H2Pb2Se2BrCl (Cm)

This crystal was built from HPbSeBr (C2/m; itself a constructed crystal) by replacing 50% of the Br by Cl in an ordered pattern.

Our DFT code relaxed the cell in r2SCAN+rVV10, with our DFT code's soft PAW datasets, plane waves to 500 eV, Gaussian smearing of 0.02 eV. That geometry also served for the hybrid HSE06 (our DFT code). A copy was also relaxed with rVV10 (our DFT code).

Computing times, on virtual CPUs of a shared AMD EPYC server
Method | k-points | One run
r2SCAN+rVV10 (our DFT code) | 7×7×3 | 1.7 min on 1 CPU
r2SCAN+rVV10 (VASP) | 7×7×3 | not given
rVV10 (our DFT code) | 7×7×3 | 72 s on 1 CPU
SCAN (GPAW) | 7×7×3 | not given
MVS (VASP) | 7×7×3 | not given
HSEsol (VASP) | 4×4×2 | not given
HSE06 (our DFT code) | 4×4×2 | 91 s on 1 CPU
One run is the wall time to compute the 8-atom cell from scratch, at fixed geometry with those k-points, plus any analysis of its bands, orbitals and charges, which differs between methods.

A machine-learned potential finds that this structure, once disturbed, distorts and gains at least 32 meV per atom. Spin-orbit coupling is left out of the properties listed below, though the crystal holds Pb. The formation energy's elemental references include the Br2 molecule.

The crystal is monoclinic, Cm (No. 8), with a = 11.389 Å, b = 4.314 Å, c = 8.977 Å, β = 115.6°. Its sites are H 2a (0.0797, 0, 0.634), 2a (0.9208, 0, 0.332); Se 2a (0.1928, 0, 0.596), 2a (0.8317, 0, 0.411); Cl 2a (0.3864, 0, 0.110); Br 2a (0.5858, 0, 0.883); Pb 2a (0.1806, 0, 0.201), 2a (0.8222, 0, 0.831).

Band gap (eV): r2SCAN+rVV10 gives 2.08, HSE06 gives 2.46, rVV10 gives 1.63
Formation energy (eV/atom): r2SCAN+rVV10 gives −0.648, rVV10 gives −0.581
Volume per atom (Å³): r2SCAN+rVV10 gives 24.86, rVV10 gives 25.54
Harmonic-mean electron mass (m_e): r2SCAN+rVV10 gives 0.652, rVV10 gives 0.554

In r2SCAN+rVV10 the gap is indirect; the valence edge is mainly Se p; the conduction edge is mainly Pb p. Local-orbital LDA in the program CP2K has no result, as its relaxation didn't settle in 14 steps.

At 0 K, r2SCAN+rVV10 finds no imaginary vibration at the zone centre, though rVV10 finds almost no stiffness against one strain.